Relaxed crystal structures

MgFeP8 (P-1), relaxed in r2SCAN+rVV10:
{"group": "P-1", "cell": {"a": 4.81, "b": 4.773, "c": 7.231, "alpha": 90.36, "beta": 81.56, "gamma": 88.11}, "sites": [["Fe", "1a", 0, 0, 0], ["Mg", "1g", 0, 0.5, 0.5], ["P", "2i", 0.2333, 0.1818, 0.2261], ["P", "2i", 0.2051, 0.2842, 0.773], ["P", "2i", 0.406, 0.8684, 0.3978], ["P", "2i", 0.3705, 0.6443, 0.9147]]}

LaPI (C2/m), relaxed in r2SCAN+rVV10:
{"group": "C2/m", "cell": {"a": 8.902, "b": 4.304, "c": 10.718, "beta": 97.45}, "sites": [["La", "4i", 0.6319, 0, 0.1571], ["P", "4i", 0.9264, 0, 0.0714], ["I", "4i", 0.3283, 0, 0.3467]]}

LaPI (P21/c), relaxed in r2SCAN+rVV10:
{"group": "P2_1/c", "cell": {"a": 8.613, "b": 4.65, "c": 9.102, "beta": 90.51}, "sites": [["La", "4e", 0.2033, 0.3412, 0.8574], ["P", "4e", -0.0011, 0.1439, 0.0967], ["I", "4e", 0.3763, 0.714, 0.1261]]}

LaPCl (P21/c), relaxed in r2SCAN+rVV10:
{"group": "P2_1/c", "cell": {"a": 7.766, "b": 4.543, "c": 8.792, "beta": 89.09}, "sites": [["La", "4e", 0.2303, 0.3605, 0.8563], ["P", "4e", -0.0011, 0.1405, 0.1008], ["Cl", "4e", 0.3844, 0.6778, 0.1364]]}

YPI (P21/c), relaxed in rVV10:
{"group": "P2_1/c", "cell": {"a": 10.097, "b": 4.401, "c": 8.451, "beta": 88.78}, "sites": [["Y", "4e", 0.1684, 0.3578, 0.861], ["P", "4e", -0.0013, 0.1476, 0.1064], ["I", "4e", 0.3435, 0.6225, 0.1493]]}

ThPSe (P21/c), relaxed in r2SCAN+rVV10:
{"group": "P2_1/c", "cell": {"a": 8.125, "b": 4.197, "c": 8.35, "beta": 90.68}, "sites": [["Th", "4e", 0.248, 0.3006, 0.8641], ["P", "4e", -0.0008, 0.168, 0.1049], ["Se", "4e", 0.3705, 0.7315, 0.1238]]}

CuScP2Se6 (R3), relaxed in rVV10:
{"group": "R3", "cell": {"a": 6.52, "c": 20.411}, "sites": [["Sc", "3a", 0, 0, 0.163], ["Cu", "3a", 0, 0, 0.8988], ["P", "3a", 0, 0, 0.4436], ["P", "3a", 0, 0, 0.5548], ["Se", "9b", 0.3157, -0.0123, 0.0808], ["Se", "9b", 0.6358, -0.0105, 0.9239]]}

LaPCl (C2/m), relaxed in r2SCAN+rVV10:
{"group": "C2/m", "cell": {"a": 7.493, "b": 5.482, "c": 7.762, "beta": 86.96}, "sites": [["La", "4i", 0.7137, 0, 0.2272], ["P", "4g", 0, 0.1999, 0], ["Cl", "4i", 0.2914, 0, 0.3839]]}

Sn2PI (R-3m), relaxed in r2SCAN:
{"group": "R-3m", "cell": {"a": 4.211, "c": 23.058}, "sites": [["P", "3a", 0, 0, 0], ["I", "3b", 0, 0, 0.5], ["Sn", "6c", 0, 0, 0.27]]}

CuPS4 (C2/c), relaxed in r2SCAN+rVV10:
{"group": "C2/c", "cell": {"a": 12.117, "b": 8.936, "c": 5.572, "beta": 106.93}, "sites": [["Cu", "4c", 0.25, 0.25, 0], ["P", "4e", 0, 0.7482, 0.25], ["S", "8f", 0.0986, 0.3687, 0.0508], ["S", "8f", 0.1305, 0.1343, 0.6752]]}

AuPS4 (C2/c), relaxed in r2SCAN+rVV10:
{"group": "C2/c", "cell": {"a": 12.959, "b": 8.9, "c": 5.619, "beta": 108.62}, "sites": [["Au", "4c", 0.25, 0.25, 0], ["P", "4e", 0, 0.7478, 0.25], ["S", "8f", 0.097, 0.3702, 0.0523], ["S", "8f", 0.118, 0.133, 0.6609]]}

CuPSe4 (C2/c), relaxed in r2SCAN:
{"group": "C2/c", "cell": {"a": 12.877, "b": 9.481, "c": 6.063, "beta": 106.69}, "sites": [["Cu", "4c", 0.25, 0.25, 0], ["P", "4e", 0, 0.7473, 0.25], ["Se", "8f", 0.0997, 0.3711, 0.0489], ["Se", "8f", 0.1343, 0.1333, 0.683]]}
